Relaxed point defects in SrNb4O6 (P4/mmm)

Each is one defect in a periodic cell, named by the atoms that it adds and removes. Nearby atoms may have rearranged, and its site needn't be the most stable one. Unless it was free, the lattice is the bulk crystal's, which may come from another functional.

One interstitial Al atom (AlNb40O60Sr10), relaxed in PBEsol with the lattice free:
111
Lattice="8.3 -4.1584 0 4.1358 8.2884 0 0 0 16.1875" pbc="T T T"
O 6.207 -2.078 1.929
O 2.056 2.084 1.928
O 6.215 2.086 1.928
O 10.349 2.079 1.931
O 6.194 6.217 1.929
Sr 8.28 -4.146 2.016
Sr 4.137 -0.001 2.022
Sr 8.273 0.016 2.019
Sr 4.138 4.161 2.014
Sr 8.276 4.152 2.021
O 8.281 -2.072 3.834
O 2.051 0.008 3.821
O 6.218 0.006 3.837
O 10.356 0.003 3.832
O 4.134 2.093 3.822
O 8.273 6.21 3.839
O 8.278 2.08 3.855
O 10.352 4.145 3.859
O 6.2 4.155 3.861
O 4.124 6.231 3.862
Nb 6.209 -2.069 4.004
Nb 2.057 2.088 3.99
Nb 6.203 2.082 4.004
Nb 10.352 2.072 4.006
Nb 6.197 6.226 4.005
Nb 8.281 -2.069 5.946
Nb 2.038 0.02 5.933
O 4.132 0.013 5.859
Nb 10.351 0.003 5.945
Nb 4.126 2.106 5.935
O 8.279 -4.142 6.013
Nb 6.229 0.009 5.959
O 8.295 0.001 5.994
Nb 8.279 2.076 5.969
Nb 6.195 4.148 5.979
O 8.275 4.134 6.008
Nb 10.35 4.15 5.974
O 4.12 4.168 6.014
Nb 4.133 6.232 5.978
Nb 8.271 6.203 5.96
Nb 6.278 -2.103 8.09
O 8.373 -2.07 8.09
O 10.333 -0.068 8.09
Nb 4.184 -0.036 8.09
O 6.403 -0.006 8.09
O 2.022 0.199 8.09
Nb 10.341 2.028 8.09
O 3.949 2.13 8.09
Nb 6.184 2.099 8.09
O 8.266 2.087 8.09
Al 1.962 2.185 8.09
O 10.378 4.106 8.09
O 6.189 4.174 8.09
O 8.308 6.036 8.09
O 4.117 6.229 8.09
Nb 6.194 6.253 8.09
O 8.279 -4.142 10.166
Nb 8.281 -2.069 10.233
Nb 2.038 0.02 10.247
Nb 6.229 0.009 10.22
O 8.295 0.001 10.186
Nb 10.351 0.003 10.234
Nb 4.126 2.106 10.245
Nb 8.279 2.076 10.21
Nb 6.195 4.148 10.201
O 8.275 4.134 10.171
Nb 10.35 4.15 10.206
O 4.12 4.168 10.166
Nb 4.133 6.232 10.201
Nb 8.271 6.203 10.219
O 4.132 0.013 10.32
Nb 6.209 -2.069 12.176
Nb 2.057 2.088 12.19
Nb 6.203 2.082 12.176
Nb 10.352 2.072 12.174
Nb 6.197 6.226 12.174
O 8.281 -2.072 12.345
O 6.218 0.006 12.342
O 10.356 0.003 12.348
O 8.278 2.08 12.325
O 10.352 4.145 12.321
O 6.2 4.155 12.318
O 4.124 6.231 12.318
O 8.273 6.21 12.341
O 2.051 0.008 12.359
O 4.134 2.093 12.358
Sr 8.28 -4.146 14.163
Sr 4.137 -0.001 14.157
Sr 8.273 0.016 14.161
O 10.349 2.079 14.248
Sr 4.138 4.161 14.165
Sr 8.276 4.152 14.158
O 6.207 -2.078 14.251
O 2.056 2.084 14.251
O 6.215 2.086 14.251
O 6.194 6.217 14.25
O 4.135 -2.065 16.183
Nb 6.21 -2.07 16.183
O 8.284 -2.072 16.183
O 2.06 0.011 16.183
O 6.207 0.005 16.183
O 10.357 0 16.183
Nb 2.057 2.086 16.183
O 4.132 2.085 16.183
Nb 6.205 2.081 16.183
O 8.279 2.073 16.183
Nb 10.351 2.074 16.183
O 10.347 4.145 16.183
O 6.2 4.153 16.183
O 4.123 6.231 16.183
Nb 6.198 6.226 16.183
